Relaxed structures: I4mm Pb2ZrTiO6(100) [perovskite (110)] on F-43m AlP(100)

2 cells of Pb2ZrTiO6(100) on 6 of AlP(100), with [010] along [001]; the film is strained by −1.1% and −3.9% in the plane and +2.2% along its normal. The learned potential PET-MAD placed the film on the substrate, for up to three pairs of terminations. DFT then relaxed up to 6 Å on each side of the interface, with the rest of the substrate held and the rest of the film rigid, and the same atoms of each slab alone.

The interface (42 Al, 84 O, 42 P, 28 Pb, 14 Ti and 14 Zr atoms), relaxed in r2SCAN+rVV10:
224
Lattice="3.8633 3.8633 0 -11.59 11.59 0 0 0 51.84" pbc="T T F"
Al 1.935 1.935 6.546
P -1.929 3.616 6.518
P 1.932 4.116 6.519
Al -1.928 5.798 6.546
P -5.792 7.479 6.518
P -1.931 7.98 6.519
Al -5.791 9.661 6.546
P -9.656 11.343 6.518
P -5.794 11.843 6.519
Al 0.001 0 7.926
Al -3.862 3.863 7.926
Al 0 3.86 7.929
Al -7.725 7.727 7.926
Al -3.864 7.724 7.929
Al -7.727 11.587 7.929
P 0.018 1.929 9.319
P -3.846 5.792 9.319
P -0.017 5.794 9.316
P -7.709 9.656 9.319
P -3.88 9.657 9.316
P -7.743 13.521 9.316
Al -1.929 5.795 10.694
Al 1.932 5.794 10.669
Al -5.792 9.659 10.694
Al -1.932 9.657 10.669
Al -9.655 13.522 10.694
Al -5.795 13.521 10.669
P -1.932 3.863 12.046
P 1.932 3.863 12.046
P -5.795 7.727 12.046
P -1.932 7.727 12.046
P -9.658 11.59 12.046
P -5.795 11.59 12.046
Al 0 0 13.412
Al -3.863 3.863 13.412
Al 0 3.863 13.412
Al -7.727 7.727 13.412
Al -3.863 7.727 13.412
Al -7.727 11.59 13.412
P 0 1.932 14.778
P -3.863 5.795 14.778
P 0 5.795 14.778
P -7.727 9.658 14.778
P -3.863 9.658 14.778
P -7.727 13.522 14.778
Al -1.932 1.932 16.144
Al 1.932 1.932 16.144
Al -5.795 5.795 16.144
Al -1.932 5.795 16.144
Al -9.658 9.658 16.144
Al -5.795 9.658 16.144
P -1.932 3.863 17.509
P 1.932 3.863 17.509
P -5.795 7.727 17.509
P -1.932 7.727 17.509
P -9.658 11.59 17.509
P -5.795 11.59 17.509
Al 0.009 3.844 18.864
Al -3.865 3.865 18.872
Al -7.725 7.726 18.888
Al -3.862 7.731 18.89
Al -7.73 11.585 18.878
Al -7.725 15.444 18.88
P -3.813 5.787 20.242
P 0.02 5.772 20.204
P 0.02 1.921 20.252
P -7.742 9.67 20.257
P -3.898 9.667 20.267
P -7.709 13.512 20.262
Al -1.936 1.979 21.579
Al -1.862 5.717 21.624
Al -5.775 5.782 21.558
Al -9.636 13.502 21.615
Al -5.841 9.726 21.668
Al -5.788 13.473 21.651
P 1.887 3.901 22.915
P -5.819 7.724 22.897
P -1.798 7.693 22.866
P -1.902 3.802 23.045
P -9.624 11.566 23.008
P -5.794 11.632 23.118
Al -3.793 7.688 24.022
Al 0.045 3.819 24.365
Al -7.752 11.599 24.439
Pb -0.067 0.133 24.717
Pb -3.917 4.039 24.958
Pb -3.664 11.286 24.973
O -3.977 6.415 25.247
O -3.51 8.96 25.235
O -0.248 5.156 25.443
O 0.498 2.546 25.538
O -7.393 10.269 25.537
O -8.24 12.816 25.679
Zr 1.931 1.978 26.825
Zr -3.673 7.671 26.847
Ti -0.902 5.084 27.132
Ti -6.438 10.147 27.084
O -5.501 8.657 27.171
Pb -9.916 9.966 27.183
O -2.019 6.443 27.305
O -5.586 11.55 27.923
O -1.584 3.67 28.099
O -2.701 8.918 28.175
O -10.265 12.291 28.223
O -8.552 14.501 28.169
O 0.456 5.34 28.311
O -7.764 9.908 28.301
O -4.381 6.811 28.677
Ti -5.633 5.71 29.549
O -6.26 13.739 29.545
Zr -2.741 2.924 29.578
O -0.398 8.063 29.678
Zr -8.483 8.493 29.702
Ti -11.508 11.572 29.651
Pb -2.382 6.344 29.832
O -6.908 7.19 29.786
Pb -5.058 8.88 29.787
O -1.136 1.281 29.853
Pb 0.558 3.523 29.911
Pb -8.136 12.093 29.892
O -2.79 8.453 30.922
O -8.452 14.289 31.035
O -10.338 12.231 31.104
O -1.674 3.663 31.214
O 0.21 5.544 31.171
O -7.469 9.458 31.214
O -5.585 11.339 31.171
O -4.699 6.426 31.288
Pb -1.458 1.661 32.593
O 0.577 3.253 32.586
Pb -4.346 4.516 32.602
Ti -0.875 4.847 32.593
O -2.23 6.061 32.597
Pb -7.253 7.456 32.593
Zr -3.78 7.737 32.591
O -5.218 9.048 32.586
Pb -10.141 10.311 32.602
Ti -6.67 10.642 32.593
O -8.025 11.856 32.597
Zr -9.575 13.532 32.591
O -1.67 3.656 33.968
O 0.212 5.541 34.014
O -7.465 9.451 33.968
O -5.583 11.336 34.014
O -4.619 6.51 34.074
O -2.64 8.492 34.116
O -10.414 12.305 34.074
O -8.435 14.287 34.116
Zr -2.814 2.908 35.494
Pb 0.483 3.55 35.505
O 2.599 5.095 35.5
Ti -5.704 5.812 35.496
Pb -2.424 6.49 35.495
O -0.389 8.082 35.488
Zr -8.609 8.703 35.494
Pb -5.312 9.345 35.505
O -3.195 10.89 35.5
Ti -11.499 11.607 35.496
Pb -8.219 12.285 35.495
O -6.184 13.877 35.488
O -4.617 6.506 36.917
O -2.636 8.485 36.871
O -10.412 12.301 36.917
O -8.431 14.28 36.871
O -1.674 3.663 37.019
O 0.21 5.544 36.977
O -7.469 9.458 37.019
O -5.585 11.339 36.977
Pb -1.458 1.661 38.398
O 0.577 3.253 38.391
Pb -4.346 4.516 38.408
Ti -0.875 4.847 38.399
O -2.23 6.061 38.403
Pb -7.253 7.456 38.398
Zr -3.78 7.737 38.397
O -5.218 9.048 38.391
Pb -10.141 10.311 38.408
Ti -6.67 10.642 38.399
O -8.025 11.856 38.403
Zr -9.575 13.532 38.397
O -1.67 3.656 39.774
O 0.212 5.541 39.82
O -7.465 9.451 39.774
O -5.583 11.336 39.82
O -4.619 6.51 39.88
O -2.64 8.492 39.922
O -10.414 12.305 39.88
O -8.435 14.287 39.922
Pb 0.472 3.374 41.123
Pb -5.324 9.169 41.123
O -1.151 1.361 41.294
Zr -2.822 2.84 41.348
Pb -2.433 6.462 41.263
O -6.946 7.156 41.294
Zr -8.617 8.635 41.348
Pb -8.228 12.257 41.263
Ti -5.675 5.817 41.373
O -0.413 8.043 41.364
Ti -11.47 11.612 41.373
O -6.208 13.838 41.364
O -1.5 3.971 42.48
O -2.865 8.519 42.505
O -7.295 9.766 42.48
O -8.66 14.314 42.505
O -4.69 6.476 42.827
O -10.485 12.271 42.827
O 0.487 5.802 43.131
O -5.308 11.597 43.131
Ti -0.954 4.687 44.048
Ti -6.749 10.482 44.048
O -2.054 6.262 44.17
Zr -3.605 7.866 44.186
O -7.849 12.057 44.17
Zr -9.4 13.661 44.186
O 0.6 3.322 44.288
Pb -4.259 4.29 44.275
O -5.195 9.117 44.288
Pb -10.054 10.085 44.275
Pb -1.359 1.583 44.406
Pb -7.154 7.378 44.406
O -1.885 3.706 45.217
O -7.68 9.501 45.217
O -2.369 8.876 45.287
O -8.164 14.671 45.287

The strained slab of I4mm Pb2ZrTiO6(100) [perovskite (110)] alone (84 O, 28 Pb, 14 Ti and 14 Zr atoms), relaxed in r2SCAN+rVV10:
140
Lattice="3.8633 3.8633 0 -11.59 11.59 0 0 0 33.6" pbc="T T F"
Pb -6.258 7.071 6.591
Pb 2.47 5.185 6.713
O -4.179 6.552 6.867
O 2.841 3.09 7.32
O 0.429 5.359 7.3
O -2.52 9.029 7.613
Pb -4.186 4.461 8.092
O -7.843 10.962 8.07
O -5.486 8.702 8.165
O 0.027 2.898 8.381
Zr -3.634 7.643 8.47
O -1.893 6.28 8.608
Zr 1.78 2.148 8.668
Ti -0.65 4.836 8.694
Pb -9.925 9.98 8.694
Ti -6.393 10.229 8.821
O -5.235 11.495 9.464
O -1.926 3.849 9.818
O -4.514 6.138 9.832
O -10.325 12.019 9.764
O 0.384 5.228 10.103
O -8.656 14.198 10.207
O -7.123 9.637 10.333
O -2.909 8.312 10.356
O -6.046 13.649 11.127
Zr -2.696 2.829 11.316
Pb -2.375 6.214 11.315
Ti -1.743 9.422 11.325
Ti -11.427 11.471 11.341
Zr -4.556 12.25 11.35
O -6.823 7.004 11.431
O -1.043 1.189 11.489
O -0.387 7.893 11.53
Pb -8.13 12.039 11.494
Pb 0.6 3.407 11.689
Pb -5.119 8.856 11.709
O -4.425 6.545 12.668
O -10.201 12.17 12.724
O -8.231 14.188 12.848
O -1.573 3.519 12.93
O 0.311 5.4 12.887
O -7.368 9.314 12.93
O -5.484 11.195 12.887
O -2.471 8.587 13.006
Pb -1.357 1.517 14.309
O 0.678 3.109 14.302
Pb -4.245 4.372 14.318
Ti -0.774 4.702 14.309
O -2.128 5.916 14.313
Pb -7.152 7.312 14.309
Zr -3.679 7.593 14.307
O -5.117 8.904 14.302
Pb -10.04 10.167 14.318
Ti -6.569 10.497 14.309
O -7.923 11.711 14.313
Zr -9.474 13.388 14.307
O -1.569 3.512 15.684
O 0.313 5.396 15.73
O -7.364 9.307 15.684
O -5.482 11.191 15.73
O -4.518 6.366 15.79
O -2.539 8.348 15.832
O -10.313 12.161 15.79
O -8.334 14.143 15.832
Zr -2.713 2.763 17.21
Pb 0.584 3.406 17.221
O 2.701 4.95 17.216
Ti -5.603 5.668 17.212
Pb -2.323 6.346 17.212
O -0.288 7.938 17.204
Zr -8.508 8.558 17.21
Pb -5.211 9.201 17.221
O -3.094 10.746 17.216
Ti -11.398 11.463 17.212
Pb -8.118 12.141 17.212
O -6.083 13.733 17.204
O -4.516 6.362 18.633
O -2.535 8.341 18.587
O -10.311 12.157 18.633
O -8.33 14.136 18.587
O -1.573 3.519 18.735
O 0.311 5.4 18.693
O -7.368 9.314 18.735
O -5.484 11.195 18.693
Pb -1.357 1.517 20.114
O 0.678 3.109 20.107
Pb -4.245 4.372 20.124
Ti -0.774 4.702 20.115
O -2.128 5.916 20.119
Pb -7.152 7.312 20.114
Zr -3.679 7.593 20.113
O -5.117 8.904 20.107
Pb -10.04 10.167 20.124
Ti -6.569 10.497 20.115
O -7.923 11.711 20.119
Zr -9.474 13.388 20.113
O -1.569 3.512 21.49
O 0.313 5.396 21.536
O -7.364 9.307 21.49
O -5.482 11.191 21.536
O -4.518 6.366 21.596
O -2.539 8.348 21.638
O -10.313 12.161 21.596
O -8.334 14.143 21.638
Pb 0.573 3.23 22.839
Pb -5.222 9.025 22.839
O -1.05 1.217 23.01
Pb -2.332 6.318 22.979
O -6.845 7.012 23.01
Pb -8.127 12.113 22.979
Ti -5.574 5.673 23.089
Zr 1.142 6.559 23.064
O -0.312 7.899 23.08
Ti -11.369 11.467 23.089
Zr -4.653 12.354 23.064
O -6.107 13.694 23.08
O -1.399 3.827 24.197
O -2.764 8.375 24.221
O -7.194 9.621 24.197
O -8.559 14.17 24.221
O -4.589 6.332 24.543
O -10.384 12.127 24.543
O 0.589 5.658 24.847
O -5.207 11.453 24.847
Ti -0.852 4.543 25.764
Ti -6.647 10.338 25.764
O -1.953 6.118 25.886
Zr -3.504 7.721 25.902
O -7.748 11.913 25.886
Zr -9.299 13.516 25.902
O 0.701 3.178 26.004
Pb -0.295 8.009 25.991
O -5.094 8.973 26.004
Pb -6.09 13.804 25.991
Pb -1.258 1.439 26.122
Pb -7.053 7.234 26.122
O -1.784 3.561 26.933
O -7.579 9.356 26.933
O -2.268 8.732 27.003
O -8.063 14.527 27.003

The interface (42 Al, 84 O, 42 P, 28 Pb, 14 Ti and 14 Zr atoms), relaxed in r2SCAN+rVV10:
224
Lattice="3.8633 3.8633 0 -11.59 11.59 0 0 0 53.76" pbc="T T F"
P -1.929 3.85 7.062
P -5.793 7.714 7.062
P -9.656 11.577 7.062
Al -3.37 3.862 8.753
Al -0.495 3.865 8.758
Al -7.234 7.725 8.753
Al -4.359 7.729 8.758
Al -11.097 11.588 8.753
Al -8.222 11.592 8.758
P 0.002 1.931 10.026
P -3.861 5.794 10.026
P -0.003 5.797 10.028
P -7.725 9.658 10.026
P -3.867 9.661 10.028
P -7.73 13.524 10.028
Al 1.932 1.963 11.409
Al -1.931 5.826 11.409
Al 1.933 5.763 11.404
Al -1.93 9.626 11.404
Al -5.795 9.689 11.409
Al -5.793 13.489 11.404
P -1.931 3.861 12.745
P -5.794 7.724 12.745
P -9.658 11.587 12.745
P 1.931 3.864 12.784
P -1.932 7.727 12.784
P -5.795 11.59 12.784
Al 0 0 14.126
Al -3.863 3.863 14.126
Al 0 3.863 14.126
Al -7.727 7.727 14.126
Al -3.863 7.727 14.126
Al -7.727 11.59 14.126
P 0 1.932 15.492
P -3.863 5.795 15.492
P 0 5.795 15.492
P -7.727 9.658 15.492
P -3.863 9.658 15.492
P -7.727 13.522 15.492
Al -1.932 1.932 16.857
Al 1.932 1.932 16.857
Al -5.795 5.795 16.857
Al -1.932 5.795 16.857
Al -9.658 9.658 16.857
Al -5.795 9.658 16.857
P -1.932 3.863 18.223
P 1.932 3.863 18.223
P -5.795 7.727 18.223
P -1.932 7.727 18.223
P -9.658 11.59 18.223
P -5.795 11.59 18.223
Al 0 0 19.589
Al -3.863 3.863 19.589
Al 0 3.863 19.589
Al -7.727 7.727 19.589
Al -3.863 7.727 19.589
Al -7.727 11.59 19.589
P -7.591 9.67 20.873
P -7.697 13.545 20.917
P -0.067 1.942 20.965
P -3.927 5.773 21.013
P -0.06 5.781 20.98
P -3.828 9.639 20.985
Al -9.521 9.713 22.142
Al 1.927 1.958 22.222
Al -1.996 5.741 22.372
Al 1.848 5.79 22.354
Al -5.745 9.653 22.364
Al -1.981 9.632 22.482
P -9.486 11.618 23.488
P -5.666 11.721 23.517
P 1.967 3.839 23.715
P -2.038 3.804 23.844
P -2.002 7.585 23.817
P -5.944 7.786 23.82
Al 0.002 3.164 24.747
Al -7.501 14.862 24.742
Al -7.564 12.23 24.788
Al -4.009 7.562 25.142
Al -7.933 8.363 25.16
Al -0.13 7.497 25.336
P 0.305 1.318 26.206
P -7.286 10.407 26.205
P -4.678 5.649 26.307
O 0.263 6.254 26.5
O -3.947 8.587 26.555
O -4.645 11.771 26.762
O -9.787 13.249 26.834
Pb -6.021 8.499 27.918
O 1.389 4.32 28.091
Pb -8.953 11.109 28.141
Zr 2.901 2.939 28.177
Zr -2.766 8.797 28.164
O -7.131 13.045 28.175
Ti 0.13 5.863 28.317
Ti -5.669 11.642 28.26
O -1.431 7.132 28.371
Pb -3.221 5.471 28.5
Pb -0.388 2.489 28.655
O -4.42 10.052 28.703
O -6.848 10.667 29.479
O 0.027 0.139 29.62
O -2.709 2.808 29.589
O -0.77 4.784 29.587
O -3.766 7.551 29.579
O -4.862 12.539 29.659
O 2.028 2.029 29.789
O -5.704 5.73 29.854
O -6.137 8.243 31.048
Pb -7.202 13.332 30.972
Ti -4.819 6.937 31.107
Pb -1.542 7.566 31.105
Zr -7.68 9.801 31.12
Pb -4.28 10.33 31.059
Ti 1.036 1.068 31.151
O -0.386 2.366 31.181
Zr -1.913 4.048 31.165
O -9.243 11.138 31.178
Pb 1.546 4.553 31.266
O -3.358 5.38 31.28
O -3.674 7.774 32.416
O -7.721 15.379 32.371
O -2.772 2.825 32.598
O -0.793 4.808 32.641
O -5.591 5.898 32.575
O -8.567 8.62 32.598
O -6.588 10.603 32.641
O -9.656 13.402 32.636
Pb -0.577 2.805 34.02
Zr 2.896 3.086 34.019
O 1.458 4.397 34.013
Pb -3.465 5.66 34.03
Ti 0.006 5.991 34.02
O -1.348 7.205 34.024
Pb -6.372 8.6 34.02
Zr -2.899 8.881 34.019
O -4.337 10.192 34.013
Pb -9.26 11.455 34.03
Ti -5.789 11.786 34.02
O -7.144 13 34.024
O -2.77 2.822 35.442
O -0.789 4.8 35.396
O -8.565 8.617 35.442
O -6.584 10.595 35.396
O -5.622 5.773 35.544
O -3.738 7.654 35.501
O -11.418 11.568 35.544
O -9.533 13.449 35.501
Ti 0.972 1.162 36.923
O -0.383 2.376 36.927
Zr -1.933 4.052 36.921
Pb 1.364 4.694 36.933
O -3.372 5.363 36.916
Ti -4.823 6.957 36.923
Pb -1.543 7.634 36.923
O -6.178 8.171 36.927
Zr -7.728 9.847 36.921
Pb -4.431 10.489 36.933
O -9.167 11.158 36.916
Pb -7.338 13.43 36.923
O -5.618 5.766 38.299
O -3.736 7.651 38.344
O -11.413 11.561 38.299
O -9.531 13.446 38.344
O -2.772 2.825 38.404
O -0.793 4.808 38.447
O -8.567 8.62 38.404
O -6.588 10.603 38.447
Pb -0.577 2.805 39.826
Zr 2.896 3.086 39.824
O 1.458 4.397 39.819
Pb -3.465 5.66 39.836
Ti 0.006 5.991 39.826
O -1.348 7.205 39.83
Pb -6.372 8.6 39.826
Zr -2.899 8.881 39.824
O -4.337 10.192 39.819
Pb -9.26 11.455 39.836
Ti -5.789 11.786 39.826
O -7.144 13 39.83
O -2.77 2.822 41.247
O -0.789 4.8 41.202
O -8.565 8.617 41.247
O -6.584 10.595 41.202
O -5.622 5.773 41.35
O -3.738 7.654 41.307
O -11.418 11.568 41.35
O -9.533 13.449 41.307
Pb 1.353 4.518 42.55
Pb -4.442 10.313 42.55
O -0.27 2.505 42.721
Pb -1.552 7.607 42.69
O -6.065 8.3 42.721
Pb -7.347 13.402 42.69
Ti 1.001 1.166 42.8
Zr -1.941 3.985 42.776
O -3.395 5.324 42.791
Ti -4.794 6.961 42.8
Zr -7.736 9.78 42.776
O -9.19 11.119 42.791
O 3.811 3.868 43.932
O -0.619 5.115 43.908
O -1.984 9.663 43.932
O -6.414 10.91 43.908
O -3.809 7.621 44.255
O -9.604 13.416 44.255
O -2.495 3.083 44.559
O -8.29 8.878 44.559
Ti -0.073 5.831 45.475
Ti -5.867 11.626 45.475
Zr 3.071 3.215 45.614
O -1.173 7.406 45.597
Zr -2.724 9.01 45.614
O -6.968 13.201 45.597
O 1.481 4.467 45.716
Pb -3.378 5.434 45.703
O -4.314 10.262 45.716
Pb -9.173 11.229 45.703
Pb -0.478 2.727 45.833
Pb -6.273 8.522 45.833
O -1.004 4.85 46.645
O -6.799 10.645 46.645
O -5.351 6.157 46.714
O -11.147 11.952 46.714
